Relaxed structures: Y2HfIr3

In Y2HfIr3, one Ir atom in 27 (12-fold site) was replaced by Ag or Pt. All runs used one cell of 54 atoms, in which the atoms and the lattice relaxed.

Y2HfIr3 (P4/mmm), relaxed in r2SCAN+rVV10:
{"group": "P4/mmm", "cell": {"a": 3.245, "c": 10.753}, "sites": [["Hf", "1a", 0, 0, 0], ["Ir", "1d", 0.5, 0.5, 0.5], ["Ir", "2h", 0.5, 0.5, 0.1456], ["Y", "2g", 0, 0, 0.3319]]}

Y2HfIr3 (P4/mmm), relaxed in HSE06:
{"group": "P4/mmm", "cell": {"a": 3.246, "c": 10.805}, "sites": [["Hf", "1a", 0, 0, 0], ["Ir", "1d", 0.5, 0.5, 0.5], ["Ir", "2h", 0.5, 0.5, 0.1458], ["Y", "2g", 0, 0, 0.3322]]}

Y2HfIr3 (P4/mmm), relaxed in HSEsol:
{"group": "P4/mmm", "cell": {"a": 3.218, "c": 10.739}, "sites": [["Hf", "1a", 0, 0, 0], ["Ir", "1d", 0.5, 0.5, 0.5], ["Ir", "2h", 0.5, 0.5, 0.1459], ["Y", "2g", 0, 0, 0.3321]]}

Ag substituting for Ir (12-fold site) in Y2HfIr3 (P4/mmm), 1 in 27, relaxed in r2SCAN:
{"group": "P4/mmm", "cell": {"a": 9.797, "c": 10.794}, "sites": [["Ag", "1b", 0, 0, 0.5], ["Hf", "1c", 0.5, 0.5, 0], ["Hf", "4j", 0.1667, 0.1667, 0], ["Hf", "4n", 0.1668, 0.5, 0], ["Ir", "2g", 0, 0, 0.1459], ["Ir", "4k", 0.3329, 0.3329, 0.5], ["Ir", "4m", 0, 0.3298, 0.5], ["Ir", "8r", 0.3338, 0.3338, 0.1449], ["Ir", "8s", 0, 0.3339, 0.1446], ["Y", "2h", 0.5, 0.5, 0.3326], ["Y", "8r", 0.1695, 0.1695, 0.3271], ["Y", "8t", 0.1664, 0.5, 0.3332]]}

Ag substituting for Ir (12-fold site) in Y2HfIr3 (P4/mmm), 1 in 27, relaxed in PBEsol:
{"group": "P4/mmm", "cell": {"a": 9.729, "c": 10.69}, "sites": [["Ag", "1b", 0, 0, 0.5], ["Hf", "1c", 0.5, 0.5, 0], ["Hf", "4j", 0.1667, 0.1667, 0], ["Hf", "4n", 0.1668, 0.5, 0], ["Ir", "2g", 0, 0, 0.1468], ["Ir", "4k", 0.3331, 0.3331, 0.5], ["Ir", "4m", 0, 0.33, 0.5], ["Ir", "8r", 0.3339, 0.3339, 0.146], ["Ir", "8s", 0, 0.334, 0.1456], ["Y", "2h", 0.5, 0.5, 0.3324], ["Y", "8r", 0.1693, 0.1693, 0.3272], ["Y", "8t", 0.1663, 0.5, 0.333]]}

Ag substituting for Ir (12-fold site) in Y2HfIr3 (P4/mmm), 1 in 27, relaxed in r2SCAN+rVV10:
{"group": "P4/mmm", "cell": {"a": 9.754, "c": 10.767}, "sites": [["Ag", "1b", 0, 0, 0.5], ["Hf", "1c", 0.5, 0.5, 0], ["Hf", "4j", 0.1667, 0.1667, 0], ["Hf", "4n", 0.1668, 0.5, 0], ["Ir", "2g", 0, 0, 0.1462], ["Ir", "4k", 0.3329, 0.3329, 0.5], ["Ir", "4m", 0, 0.33, 0.5], ["Ir", "8r", 0.3338, 0.3338, 0.1452], ["Ir", "8s", 0, 0.3339, 0.1449], ["Y", "2h", 0.5, 0.5, 0.3325], ["Y", "8r", 0.1694, 0.1694, 0.3271], ["Y", "8t", 0.1664, 0.5, 0.333]]}

Ag substituting for Ir (12-fold site) in Y2HfIr3 (P4/mmm), 1 in 27, relaxed in HSE06:
{"group": "P4/mmm", "cell": {"a": 9.75, "c": 10.845}, "sites": [["Ag", "1b", 0, 0, 0.5], ["Hf", "1c", 0.5, 0.5, 0], ["Hf", "4j", 0.1668, 0.1668, 0], ["Hf", "4n", 0.1668, 0.5, 0], ["Ir", "2g", 0, 0, 0.146], ["Ir", "4k", 0.3326, 0.3326, 0.5], ["Ir", "4m", 0, 0.3301, 0.5], ["Ir", "8r", 0.3337, 0.3337, 0.1451], ["Ir", "8s", 0, 0.3339, 0.1449], ["Y", "2h", 0.5, 0.5, 0.333], ["Y", "8r", 0.1697, 0.1697, 0.3265], ["Y", "8t", 0.1665, 0.5, 0.3334]]}

Ag substituting for Ir (12-fold site) in Y2HfIr3 (P4/mmm), 1 in 27, relaxed in HSEsol:
{"group": "P4/mmm", "cell": {"a": 9.665, "c": 10.774}, "sites": [["Ag", "1b", 0, 0, 0.5], ["Hf", "1c", 0.5, 0.5, 0], ["Hf", "4j", 0.1668, 0.1668, 0], ["Hf", "4n", 0.1668, 0.5, 0], ["Ir", "2g", 0, 0, 0.1462], ["Ir", "4k", 0.3327, 0.3327, 0.5], ["Ir", "4m", 0, 0.3302, 0.5], ["Ir", "8r", 0.3337, 0.3337, 0.1453], ["Ir", "8s", 0, 0.3339, 0.1451], ["Y", "2h", 0.5, 0.5, 0.3329], ["Y", "8r", 0.1696, 0.1696, 0.3267], ["Y", "8t", 0.1665, 0.5, 0.3333]]}

Pt substituting for Ir (12-fold site) in Y2HfIr3 (P4/mmm), 1 in 27, relaxed in r2SCAN:
{"group": "P4/mmm", "cell": {"a": 9.775, "c": 10.81}, "sites": [["Hf", "1c", 0.5, 0.5, 0], ["Hf", "4j", 0.1667, 0.1667, 0], ["Hf", "4n", 0.1666, 0.5, 0], ["Ir", "2g", 0, 0, 0.1449], ["Ir", "4k", 0.3328, 0.3328, 0.5], ["Ir", "4m", 0, 0.3324, 0.5], ["Ir", "8r", 0.3334, 0.3334, 0.1449], ["Ir", "8s", 0, 0.3333, 0.1451], ["Pt", "1b", 0, 0, 0.5], ["Y", "2h", 0.5, 0.5, 0.3324], ["Y", "8r", 0.1678, 0.1678, 0.3297], ["Y", "8t", 0.1667, 0.5, 0.3323]]}

Pt substituting for Ir (12-fold site) in Y2HfIr3 (P4/mmm), 1 in 27, relaxed in PBEsol:
{"group": "P4/mmm", "cell": {"a": 9.709, "c": 10.706}, "sites": [["Hf", "1c", 0.5, 0.5, 0], ["Hf", "4j", 0.1668, 0.1668, 0], ["Hf", "4n", 0.1666, 0.5, 0], ["Ir", "2g", 0, 0, 0.1459], ["Ir", "4k", 0.3329, 0.3329, 0.5], ["Ir", "4m", 0, 0.3323, 0.5], ["Ir", "8r", 0.3334, 0.3334, 0.146], ["Ir", "8s", 0, 0.3334, 0.1462], ["Pt", "1b", 0, 0, 0.5], ["Y", "2h", 0.5, 0.5, 0.3323], ["Y", "8r", 0.1677, 0.1677, 0.3298], ["Y", "8t", 0.1667, 0.5, 0.3323]]}

Pt substituting for Ir (12-fold site) in Y2HfIr3 (P4/mmm), 1 in 27, relaxed in r2SCAN+rVV10:
{"group": "P4/mmm", "cell": {"a": 9.731, "c": 10.785}, "sites": [["Hf", "1c", 0.5, 0.5, 0], ["Hf", "4j", 0.1667, 0.1667, 0], ["Hf", "4n", 0.1666, 0.5, 0], ["Ir", "2g", 0, 0, 0.1452], ["Ir", "4k", 0.3329, 0.3329, 0.5], ["Ir", "4m", 0, 0.3323, 0.5], ["Ir", "8r", 0.3334, 0.3334, 0.1452], ["Ir", "8s", 0, 0.3333, 0.1455], ["Pt", "1b", 0, 0, 0.5], ["Y", "2h", 0.5, 0.5, 0.3323], ["Y", "8r", 0.1678, 0.1678, 0.3297], ["Y", "8t", 0.1667, 0.5, 0.3322]]}

Pt substituting for Ir (12-fold site) in Y2HfIr3 (P4/mmm), 1 in 27, relaxed in HSE06:
{"group": "P4/mmm", "cell": {"a": 9.731, "c": 10.848}, "sites": [["Hf", "1c", 0.5, 0.5, 0], ["Hf", "4j", 0.1667, 0.1667, 0], ["Hf", "4n", 0.1667, 0.5, 0], ["Ir", "2g", 0, 0, 0.1449], ["Ir", "4k", 0.3328, 0.3328, 0.5], ["Ir", "4m", 0, 0.3323, 0.5], ["Ir", "8r", 0.3334, 0.3334, 0.1453], ["Ir", "8s", 0, 0.3334, 0.1456], ["Pt", "1b", 0, 0, 0.5], ["Y", "2h", 0.5, 0.5, 0.3325], ["Y", "8r", 0.1677, 0.1677, 0.3295], ["Y", "8t", 0.1668, 0.5, 0.3325]]}

Pt substituting for Ir (12-fold site) in Y2HfIr3 (P4/mmm), 1 in 27, relaxed in HSEsol:
{"group": "P4/mmm", "cell": {"a": 9.646, "c": 10.78}, "sites": [["Hf", "1c", 0.5, 0.5, 0], ["Hf", "4j", 0.1668, 0.1668, 0], ["Hf", "4n", 0.1667, 0.5, 0], ["Ir", "2g", 0, 0, 0.1451], ["Ir", "4k", 0.3328, 0.3328, 0.5], ["Ir", "4m", 0, 0.3323, 0.5], ["Ir", "8r", 0.3334, 0.3334, 0.1455], ["Ir", "8s", 0, 0.3334, 0.1458], ["Pt", "1b", 0, 0, 0.5], ["Y", "2h", 0.5, 0.5, 0.3324], ["Y", "8r", 0.1677, 0.1677, 0.3295], ["Y", "8t", 0.1668, 0.5, 0.3325]]}
